Relaxed structures: I41/amd Sn(101) on Imma MgB7(011)

4 cells of Sn(101) on 2 of MgB7(011), with [010] along [100]; the film is strained by +2.0% and −0.8% in the plane and −0.1% along its normal. The learned potential PET-MAD placed the film on the substrate, for up to three pairs of terminations. DFT then relaxed up to 6 Å on each side of the interface, with the rest of the substrate held and the rest of the film rigid, and the same atoms of each slab alone.

The interface (B168Mg24Sn40), relaxed in r2SCAN+rVV10:
232
Lattice="5.9545 0 0 0 13.1902 0 0 0 44.8" pbc="T T F"
B 2.128 2.179 6.833
B 3.829 2.177 6.828
B 0.851 8.772 6.828
B 5.105 8.774 6.833
B 1.6 0.401 6.877
B 4.358 0.41 6.878
B 1.381 7.005 6.878
B 4.578 6.996 6.877
Mg 3 4.418 6.976
Mg 0.023 11.013 6.976
B 5.952 5.987 7.118
B 2.975 12.582 7.118
B 0.001 0.289 7.409
B 2.978 6.884 7.409
B 2.978 1.001 7.753
B 0.91 2.99 7.803
B 5.045 2.989 7.804
B 0.001 7.596 7.753
B 2.068 9.584 7.804
B 3.888 9.585 7.803
B 0.002 4.529 8.043
B 2.979 11.124 8.043
B 5.954 1.719 8.626
B 2.977 8.314 8.626
B 1.452 4.094 9.083
B 4.506 4.096 9.086
B 1.529 10.691 9.086
B 4.429 10.69 9.083
B 2.978 4.867 9.219
Mg 1.512 6.505 9.175
Mg 4.441 6.507 9.176
B 0.001 11.462 9.219
Mg 1.464 13.102 9.176
Mg 4.489 13.1 9.175
B 2.978 1.473 9.518
B 1.466 2.366 9.471
B 4.488 2.367 9.473
B 0.001 8.069 9.518
B 1.511 8.962 9.473
B 4.444 8.961 9.471
B 0.001 4.807 9.892
B 2.978 11.402 9.892
B 0.001 1.979 10.467
B 2.978 8.574 10.467
B 0.92 3.521 10.737
B 5.037 3.521 10.739
B 2.059 10.116 10.739
B 3.897 10.116 10.737
B 2.977 5.556 10.82
B 0 6.387 10.779
B 0 12.151 10.82
B 2.977 12.982 10.779
B 0 0.638 11.554
B 2.977 7.233 11.554
Mg 2.977 1.877 11.729
B 1.506 6.164 11.675
B 4.448 6.164 11.675
Mg 0 8.472 11.729
B 1.471 12.759 11.675
B 4.484 12.759 11.675
B 2.05 4.406 11.825
B 3.904 4.406 11.825
B 0.927 11.001 11.825
B 5.027 11.001 11.825
B 0.927 0.485 13.095
B 5.027 0.485 13.095
B 2.05 7.08 13.095
B 3.904 7.08 13.095
Mg 0 3.014 13.192
B 1.506 5.321 13.246
B 4.448 5.321 13.246
Mg 2.977 9.609 13.192
B 1.471 11.916 13.246
B 4.484 11.916 13.246
B 2.977 4.253 13.367
B 0 10.848 13.367
B 0 5.15 14.104
B 2.977 5.938 14.115
B 2.977 11.745 14.104
B 0 12.534 14.115
B 2.05 1.345 14.203
B 3.904 1.345 14.203
B 0.927 7.94 14.203
B 5.027 7.94 14.203
B 2.977 2.877 14.436
B 0 9.472 14.436
B 2.977 0.075 15.057
B 0 6.67 15.057
B 1.506 2.495 15.441
B 4.448 2.495 15.441
B 1.471 9.09 15.441
B 4.483 9.09 15.441
B 0 3.369 15.487
B 2.977 9.964 15.487
Mg 1.489 4.928 15.656
Mg 4.466 4.928 15.656
Mg 1.489 11.523 15.656
Mg 4.466 11.523 15.656
B 2.977 6.487 15.824
B 0 13.082 15.824
B 1.506 0.765 15.87
B 4.448 0.765 15.87
B 1.471 7.36 15.87
B 4.483 7.36 15.87
B 2.977 3.185 16.254
B 0 9.78 16.254
B 2.977 0.383 16.875
B 0 6.978 16.875
B 2.05 1.915 17.108
B 3.904 1.915 17.108
B 0.927 8.51 17.108
B 5.027 8.51 17.108
B 0 3.917 17.196
B 2.977 4.706 17.208
B 2.977 10.512 17.196
B 0 11.301 17.208
B 0 5.603 17.944
B 2.977 12.198 17.944
Mg 0 0.247 18.119
B 1.471 4.534 18.066
B 4.483 4.534 18.066
Mg 2.977 6.842 18.119
B 1.506 11.129 18.066
B 4.448 11.129 18.066
B 0.927 2.775 18.216
B 5.027 2.775 18.216
B 2.05 9.371 18.216
B 3.904 9.371 18.216
B 0.927 5.45 19.486
B 5.027 5.45 19.486
B 2.05 12.045 19.486
B 3.904 12.045 19.486
Mg 2.977 1.383 19.582
B 1.471 3.691 19.636
B 4.484 3.691 19.636
Mg 0 7.979 19.582
B 1.506 10.286 19.636
B 4.448 10.286 19.636
B 0 2.623 19.758
B 2.977 9.218 19.758
B 2.976 3.512 20.515
B -0.001 4.297 20.493
B 0.001 10.107 20.515
B 2.978 10.892 20.493
B 2.051 6.326 20.582
B 3.903 6.328 20.58
B 0.926 12.921 20.582
B 5.028 12.923 20.581
B 0 1.264 20.821
B 2.976 7.859 20.821
B 2.976 5.049 21.437
B 0.001 11.644 21.437
B 1.462 0.883 21.834
B 4.489 0.885 21.832
B 1.514 7.478 21.834
B 4.442 7.48 21.832
B 2.973 1.755 21.881
B 0.003 8.35 21.881
Mg 1.479 3.335 22.116
Mg 4.474 3.325 22.109
B 5.953 4.924 22.143
Mg 1.497 9.93 22.116
Mg 4.457 9.92 22.109
B 2.978 11.519 22.143
B 1.518 5.748 22.245
B 4.431 5.748 22.235
B 1.458 12.344 22.245
B 4.5 12.343 22.235
B 0.002 1.546 22.655
B 2.975 8.141 22.655
B 2.977 5.34 23.275
B -0.001 11.935 23.275
B 0.917 0.28 23.494
B 5.045 0.284 23.485
B 2.059 6.875 23.494
B 3.885 6.879 23.485
B 2.954 2.283 23.66
B 0.021 8.878 23.659
B 5.943 3 23.761
B 2.987 9.595 23.76
B 2.983 3.922 24.31
Mg 5.822 5.384 24.34
B 5.947 10.517 24.31
Mg 3.107 11.979 24.342
B 3.855 1.079 24.508
B 1.537 2.865 24.491
B 4.384 2.862 24.498
B 5.076 7.674 24.508
B 1.439 9.46 24.49
B 4.546 9.457 24.498
B 2.08 1.05 24.56
B 0.895 7.645 24.56
Sn 1.925 4.391 26.547
Sn 1.039 10.985 26.547
Sn 4.547 1.75 26.718
Sn 4.379 8.346 26.718
Sn 1.449 1.5 26.811
Sn 1.522 8.094 26.811
Sn 4.706 5.292 27.154
Sn 4.213 11.888 27.16
Sn 4.481 3.263 29.387
Sn 4.438 9.858 29.389
Sn 1.451 6.592 29.465
Sn 1.515 13.188 29.465
Sn 4.492 0.226 29.84
Sn 1.503 3.621 29.833
Sn 4.428 6.821 29.838
Sn 1.461 10.217 29.835
Sn 1.483 1.531 32.098
Sn 4.46 4.829 32.098
Sn 1.483 8.126 32.098
Sn 4.46 11.424 32.098
Sn 4.46 1.848 32.689
Sn 1.482 5.146 32.689
Sn 4.46 8.444 32.689
Sn 1.482 11.741 32.689
Sn 1.482 3.126 35.051
Sn 4.459 6.423 35.051
Sn 1.482 9.721 35.051
Sn 4.459 13.019 35.051
Sn 1.484 0.078 35.388
Sn 4.461 3.375 35.388
Sn 1.484 6.673 35.388
Sn 4.461 9.97 35.388
Sn 4.465 1.434 37.735
Sn 1.488 4.732 37.735
Sn 4.465 8.029 37.735
Sn 1.488 11.327 37.735
Sn 1.486 1.738 37.999
Sn 4.463 5.036 37.999
Sn 1.486 8.333 37.999
Sn 4.463 11.631 37.999

The strained slab of I41/amd Sn(101) alone (Sn40), relaxed in r2SCAN+rVV10:
40
Lattice="5.9545 0 0 0 13.1902 0 0 0 25.6" pbc="T T F"
Sn 4.466 1.614 7.305
Sn 1.49 4.912 7.305
Sn 4.467 8.21 7.305
Sn 1.489 11.507 7.305
Sn 1.489 1.957 7.468
Sn 4.466 5.255 7.468
Sn 1.49 8.552 7.468
Sn 4.467 11.849 7.468
Sn 1.485 0.065 9.833
Sn 4.462 3.362 9.833
Sn 1.486 6.66 9.833
Sn 4.463 9.957 9.834
Sn 4.463 0.288 10.175
Sn 1.485 3.585 10.175
Sn 4.463 6.883 10.175
Sn 1.486 10.18 10.175
Sn 1.48 1.589 12.495
Sn 4.457 4.887 12.495
Sn 1.48 8.184 12.495
Sn 4.457 11.482 12.495
Sn 4.456 1.907 13.085
Sn 1.479 5.204 13.085
Sn 4.456 8.502 13.085
Sn 1.479 11.799 13.085
Sn 1.478 3.184 15.448
Sn 4.456 6.482 15.448
Sn 1.478 9.779 15.448
Sn 4.456 13.077 15.448
Sn 1.48 0.136 15.785
Sn 4.458 3.434 15.785
Sn 1.48 6.731 15.785
Sn 4.458 10.029 15.785
Sn 4.462 1.492 18.132
Sn 1.485 4.79 18.132
Sn 4.462 8.087 18.132
Sn 1.485 11.385 18.132
Sn 1.483 1.796 18.396
Sn 4.46 5.094 18.396
Sn 1.483 8.392 18.396
Sn 4.46 11.689 18.396
